Relaxed point defects in CaTiO3 (Pnma)

Each is one defect in a periodic cell, named by the atoms that it adds and removes. Nearby atoms may have rearranged, and its site needn't be the most stable one. Unless it was free, the lattice is the bulk crystal's, which may come from another functional.

One interstitial Pd atom (Ca16O48PdTi16, charge +2), loosely relaxed in r2SCAN:
81
Lattice="0 0 10.7247 -5.4507 -7.6239 5.3623 5.4507 -7.6239 5.3623" pbc="T T T"
Ca -0.145 -1.837 2.688
O 1.214 -3.494 3.827
O -1.359 -3.397 4.02
O -0.147 -5.723 4.965
Ca -2.569 -6.306 5.289
Ti 0.107 -3.828 5.323
Ti 5.434 -7.611 5.384
Ca 2.968 -5.695 5.451
O 0.076 -1.893 5.78
O 1.558 -7.276 6.495
O 1.525 -4.122 6.512
O -3.963 -7.428 6.621
O -1.299 -4.08 6.792
O -1.174 -7.352 6.914
O 4.255 -7.278 6.857
O 2.814 -9.498 7.607
O -2.582 -9.553 7.667
Ti -2.688 -11.399 8.023
Ti 2.721 -7.632 8.014
Ca 0.179 -5.708 7.957
Ti -2.685 -7.601 8.101
Ti 2.726 -3.828 8.09
Ca -0.22 -1.842 8.099
Ca -0.143 -9.515 8.152
O 2.604 -5.677 8.443
O -2.793 -5.738 8.491
O -4.23 -7.953 9.245
O 1.211 -7.884 9.202
O 1.152 -3.456 9.159
O 1.283 -11.166 9.282
O 3.999 -7.799 9.474
O -1.525 -11.102 9.606
O -1.532 -7.948 9.612
O -1.55 -3.51 9.559
O -0.066 -13.333 10.326
O -0.101 -5.7 10.273
Pd 2.716 -11.42 10.725
Ca -2.943 -9.526 10.668
Ti -5.387 -7.613 10.728
Ti -0.006 -7.584 10.739
Ti 0.038 -3.814 10.698
Ti -0.083 -11.404 10.777
Ca 2.638 -8.913 10.838
Ca -2.504 -5.728 10.787
Ca 2.985 -5.652 10.761
O 0.171 -9.509 11.137
O 0.056 -1.908 11.092
O 1.598 -4.084 11.847
O -3.878 -7.321 11.899
O 1.548 -7.204 11.901
O 1.36 -11.824 12.089
O 4.229 -7.369 12.223
O -1.149 -4.128 12.2
O -1.207 -11.736 12.276
O -1.133 -7.307 12.266
O -2.609 -9.527 12.965
O 2.757 -9.522 13.065
Ti -2.657 -3.837 13.299
Ca 0.17 -13.397 13.416
Ca -0.17 -9.545 13.45
Ti -2.683 -7.686 13.362
Ca 0.206 -5.687 13.377
Ti 2.684 -11.393 13.523
Ti 2.723 -7.538 13.489
O -2.729 -5.711 13.775
O 2.631 -5.7 13.873
O 1.171 -11.108 14.63
O -4.214 -7.861 14.604
O 1.159 -7.927 14.567
O -1.522 -8.028 14.933
O 3.906 -7.905 14.933
O -1.572 -11.146 14.987
O -0.043 -13.321 15.739
Ca 2.55 -9.511 16.038
Ti 0.001 -11.419 16.134
Ca -2.958 -9.574 16.072
Ti 0.054 -7.652 16.096
O 0.135 -9.532 16.559
O 1.582 -11.736 17.255
O -1.123 -11.772 17.682
Ca 0.264 -13.383 18.74

One interstitial Pd atom (Ca16O48PdTi16, charge +4), loosely relaxed in r2SCAN:
81
Lattice="0 0 10.7247 -5.4507 -7.6239 5.3623 5.4507 -7.6239 5.3623" pbc="T T T"
Ca -0.225 -1.964 2.677
O 1.126 -3.68 3.859
O -1.555 -3.518 4.169
Ca -3.246 -5.717 4.654
O -0.674 -5.719 5.226
Ti -0.075 -3.796 5.343
Ca 2.996 -5.719 5.437
O -0.016 -1.979 5.793
O 1.629 -7.294 6.469
O -3.464 -7.183 6.506
O 1.628 -4.143 6.469
Pd -2.031 -5.717 6.822
O 4.43 -7.393 6.925
O -0.957 -7.329 7.193
O -0.956 -4.109 7.194
O 2.819 -9.498 7.622
O -2.644 -9.589 7.67
Ti 2.749 -7.622 8.01
Ca -0.142 -9.562 8.124
Ca 0.498 -5.718 8.099
Ca -0.142 -1.876 8.128
Ti -2.758 -7.851 8.239
O 2.825 -5.719 8.381
O -2.89 -5.719 8.572
O 1.217 -11.313 9.137
O -4.329 -8.03 9.162
O 1.22 -7.862 9.177
O 1.223 -3.576 9.179
O -1.532 -11.1 9.615
O 3.911 -7.922 9.583
O -1.568 -8.048 9.686
O -1.567 -3.391 9.684
O -0.12 -5.72 10.349
O -0.057 -13.344 10.362
Ti -0.084 -11.382 10.68
Ca -3.039 -9.637 10.719
Ca 2.611 -9.557 10.672
Ti 0.032 -7.63 10.718
Ti 5.394 -7.643 10.725
Ca 2.942 -5.719 10.701
Ti 0.032 -3.804 10.719
Ca -2.506 -5.717 10.873
O 0.309 -9.577 11.097
O 0.309 -1.862 11.096
O -3.855 -7.493 11.753
O 1.985 -11.878 11.868
O 1.6 -7.262 11.887
O 1.597 -4.179 11.888
O -1.023 -11.672 12.284
O -1.059 -7.459 12.262
O 4.303 -7.363 12.278
O -1.061 -3.978 12.261
O -2.63 -9.563 12.983
O 2.808 -9.474 13.033
Ti -2.724 -7.694 13.27
O -2.687 -5.719 13.311
Ca 0.187 -13.342 13.394
Ti -2.701 -11.438 13.372
Ca -0.224 -9.473 13.401
Ti 2.688 -7.55 13.367
Ca 0.042 -5.718 13.393
Ti 2.687 -3.888 13.367
Ti 2.692 -11.213 13.599
O 2.795 -5.719 13.848
O 1.123 -11.032 14.525
O -4.233 -7.748 14.499
O 1.126 -7.757 14.582
O -1.538 -11.138 14.943
O -1.556 -7.918 14.894
O 3.919 -7.963 14.979
O -0.048 -13.343 15.75
Ca -2.839 -9.505 16.034
Ti 5.368 -7.677 16.044
Ti -0.057 -11.419 16.086
Ca 2.411 -9.424 16.083
Ti -0.075 -7.641 16.065
O -0.016 -9.458 16.515
O 1.593 -11.567 17.118
O -1.15 -11.699 17.637
Ca 0.1 -13.343 18.636
Ti 2.726 -11.366 18.634

One interstitial Pd atom (Ca16O48PdTi16), loosely relaxed in r2SCAN:
81
Lattice="0 0 10.7247 -5.4507 -7.6239 5.3623 5.4507 -7.6239 5.3623" pbc="T T T"
Ca -0.184 -1.901 2.712
O 1.175 -3.516 3.817
O -1.414 -3.404 4.032
O -0.217 -5.711 4.979
Ca -2.647 -6.316 5.207
Ca 3.025 -5.656 5.41
Ti 0.034 -3.84 5.41
Pd -2.645 -3.859 5.583
O 0.07 -1.886 5.762
O 1.584 -4.129 6.448
O 1.566 -7.263 6.457
O -3.98 -7.372 6.629
O 4.248 -7.295 6.835
O -1.2 -7.322 6.911
O -0.999 -4.011 7.093
O 2.793 -9.489 7.646
O -2.635 -9.525 7.656
Ti 2.712 -7.618 7.99
Ca 0.252 -5.725 7.985
Ti -2.697 -11.432 8.094
Ti 2.672 -11.433 8.112
Ca -0.259 -9.468 8.131
Ti -2.737 -7.622 8.077
Ca -0.223 -1.913 8.099
Ti -2.722 -3.827 8.198
O 2.647 -5.693 8.434
O -2.819 -5.7 8.531
O 0.923 -11.232 8.886
O -4.262 -7.956 9.224
O 1.17 -7.842 9.154
O 1.174 -3.494 9.161
O 3.975 -7.804 9.474
O -1.585 -11.141 9.594
O -1.568 -7.948 9.619
O -1.589 -3.449 9.646
O -0.009 -13.36 10.308
O -0.14 -5.705 10.271
Ca -2.971 -9.58 10.637
Ti 0.116 -11.426 10.691
Ti -5.418 -7.614 10.72
Ti -0.031 -7.573 10.715
Ca 2.582 -8.98 10.754
Ca 2.984 -5.63 10.767
Ti 0.008 -3.816 10.763
Ca -2.496 -5.695 10.853
O 0.212 -9.514 11.044
O 0.109 -1.898 11.116
O 1.567 -4.112 11.85
O -3.881 -7.329 11.871
O 1.557 -7.222 11.862
O 1.27 -11.776 12.177
O -1.217 -11.736 12.213
O 4.239 -7.339 12.207
O -1.141 -4.105 12.233
O -1.116 -7.318 12.271
O -2.614 -9.53 12.922
O 2.769 -9.494 13.024
Ti -2.7 -7.709 13.328
Ca 0.122 -13.389 13.396
Ti -2.683 -11.46 13.399
Ca -0.146 -9.585 13.383
Ti 2.701 -7.608 13.443
Ca 0.199 -5.66 13.401
O -2.771 -5.72 13.723
O 2.634 -5.714 13.84
O 1.136 -7.913 14.54
O 1.196 -11.026 14.643
O -4.196 -7.902 14.597
O -1.529 -11.131 14.914
O -1.534 -8.038 14.914
O 3.908 -7.924 14.925
O -0.047 -13.317 15.711
Ti 0.052 -11.424 16.137
Ca -2.934 -9.647 16.052
Ca 2.508 -9.515 16.079
Ti 0.017 -7.648 16.084
Ti 5.42 -7.648 16.085
O 0.102 -9.499 16.566
O 1.609 -11.718 17.178
O -1.181 -11.741 17.606
Ca 0.211 -13.343 18.704

One interstitial Pd atom (Ca16O48PdTi16, charge +1, atomic moments summing to 1 μB), loosely relaxed in r2SCAN:
81
Lattice="0 0 10.7247 -5.4507 -7.6239 5.3623 5.4507 -7.6239 5.3623" pbc="T T T"
Ca -0.134 -1.847 2.697
O 1.239 -3.495 3.848
O -1.295 -3.429 3.966
O -0.167 -5.72 4.992
Ca -2.584 -6.299 5.286
Ti 5.43 -7.622 5.373
Ca 2.986 -5.676 5.439
Pd -2.718 -3.801 5.37
Ti 0.048 -3.829 5.363
O 0.07 -1.884 5.773
O 1.57 -7.275 6.485
O 1.562 -4.113 6.49
O -3.963 -7.425 6.621
O -1.17 -7.348 6.922
O 4.261 -7.284 6.859
O -1.136 -4.04 6.959
O 2.823 -9.503 7.616
O -2.597 -9.542 7.662
Ti 2.729 -7.624 8.008
Ca 0.214 -5.706 7.96
Ti -2.702 -11.402 8.051
Ca -0.188 -9.52 8.148
Ti -2.7 -7.606 8.098
Ti 2.733 -3.826 8.059
Ca -0.235 -1.888 8.092
O 2.622 -5.688 8.444
O -2.8 -5.729 8.489
O 1.155 -11.195 9.142
O -4.234 -7.948 9.246
O 1.2 -7.883 9.187
O 1.158 -3.476 9.165
O 3.991 -7.804 9.482
O -1.539 -11.115 9.619
O -1.544 -7.954 9.621
O -1.575 -3.494 9.599
O -0.047 -13.345 10.333
O -0.106 -5.709 10.263
Ti -0.021 -11.402 10.744
Ca -2.959 -9.553 10.672
Ti -5.4 -7.607 10.734
Ti -0.015 -7.574 10.733
Ti 0.011 -3.811 10.702
Ca 2.623 -8.928 10.828
Ca -2.503 -5.713 10.788
Ca 2.986 -5.632 10.769
O 0.195 -9.509 11.113
O 0.069 -1.91 11.101
O -3.875 -7.319 11.893
O 1.555 -7.2 11.889
O 1.581 -4.09 11.861
O 1.317 -11.799 12.144
O 4.242 -7.351 12.23
O -1.16 -4.151 12.187
O -1.215 -11.735 12.259
O -1.123 -7.312 12.274
O -2.609 -9.525 12.969
O 2.763 -9.51 13.058
Ti -2.676 -3.815 13.335
Ca 0.159 -13.386 13.408
Ca -0.163 -9.559 13.431
Ti -2.685 -7.674 13.358
Ca 0.19 -5.67 13.4
Ti 2.705 -11.414 13.497
Ti 2.715 -7.553 13.477
O -2.736 -5.721 13.777
O 2.634 -5.704 13.865
O 1.186 -11.08 14.645
O -4.218 -7.878 14.601
O 1.15 -7.92 14.557
O -1.529 -8.029 14.943
O 3.902 -7.91 14.937
O -1.555 -11.14 14.973
O -0.044 -13.32 15.73
Ca 2.535 -9.518 16.041
Ti 0.019 -11.421 16.129
Ca -2.959 -9.596 16.062
Ti 0.045 -7.656 16.098
O 0.135 -9.521 16.569
O 1.603 -11.739 17.232
O -1.132 -11.755 17.667
Ca 0.264 -13.343 18.741

One interstitial Pd atom (Ca16O48PdTi16, charge +3, atomic moments summing to 0.9 μB), loosely relaxed in r2SCAN:
81
Lattice="0 0 10.7247 -5.4507 -7.6239 5.3623 5.4507 -7.6239 5.3623" pbc="T T T"
Ca -0.138 -1.831 2.686
O 1.195 -3.509 3.816
O -1.409 -3.369 4.071
O -0.163 -5.71 4.958
Ca -2.581 -6.333 5.278
Ti 5.43 -7.619 5.387
Ti 0.151 -3.838 5.351
Ca 2.97 -5.717 5.45
O 0.075 -1.902 5.762
O 1.553 -7.285 6.498
O 1.549 -4.129 6.51
O -3.968 -7.437 6.628
O -1.288 -4.074 6.799
O -1.177 -7.358 6.906
O 4.252 -7.286 6.857
O 2.824 -9.505 7.628
O -2.592 -9.552 7.672
Ti 2.721 -7.622 8.017
Ca 0.174 -5.719 7.97
Ca -0.144 -9.507 8.137
Ti -2.687 -7.609 8.094
Ti 2.73 -3.823 8.101
Ca -0.208 -1.831 8.09
O 2.614 -5.677 8.433
O -2.8 -5.728 8.475
O 1.209 -7.876 9.206
O 1.147 -3.466 9.157
O 1.293 -11.164 9.291
O -4.227 -7.944 9.251
O 3.998 -7.789 9.474
O -1.537 -11.096 9.602
O -1.527 -7.943 9.611
O -1.556 -3.505 9.594
O -0.061 -13.326 10.345
O -0.108 -5.699 10.287
Ti -0.129 -11.393 10.749
Pd 2.726 -11.429 10.729
Ca -2.946 -9.51 10.662
Ti -5.393 -7.607 10.724
Ti -0.007 -7.58 10.742
Ti 0.05 -3.814 10.708
Ca 2.633 -8.889 10.844
Ca -2.507 -5.749 10.773
Ca 2.984 -5.66 10.757
O 0.19 -9.524 11.147
O 0.059 -1.912 11.094
O 1.604 -4.087 11.842
O -3.886 -7.325 11.903
O 1.543 -7.201 11.906
O 1.422 -11.859 12.036
O 4.231 -7.372 12.217
O -1.132 -4.124 12.235
O -1.179 -11.721 12.289
O -1.141 -7.319 12.263
O -2.627 -9.532 12.968
O 2.76 -9.529 13.065
Ti -2.683 -3.844 13.255
Ca 0.167 -13.4 13.419
Ti -2.69 -7.687 13.356
Ca 0.215 -5.714 13.376
Ca -0.186 -9.516 13.454
Ti 2.726 -7.537 13.483
Ti 2.711 -11.385 13.572
O -2.73 -5.701 13.774
O 2.648 -5.696 13.869
O 1.156 -11.108 14.595
O -4.207 -7.854 14.615
O 1.169 -7.914 14.568
O -1.519 -8.029 14.928
O 3.912 -7.902 14.929
O -1.578 -11.144 14.991
O -0.039 -13.318 15.736
Ti -0.015 -11.418 16.122
Ca -2.957 -9.57 16.074
Ca 2.545 -9.485 16.056
Ti 0.048 -7.654 16.092
O 0.139 -9.534 16.545
O 1.586 -11.733 17.231
O -1.119 -11.762 17.679
Ca 0.245 -13.393 18.746
Ti -2.698 -11.405 18.732
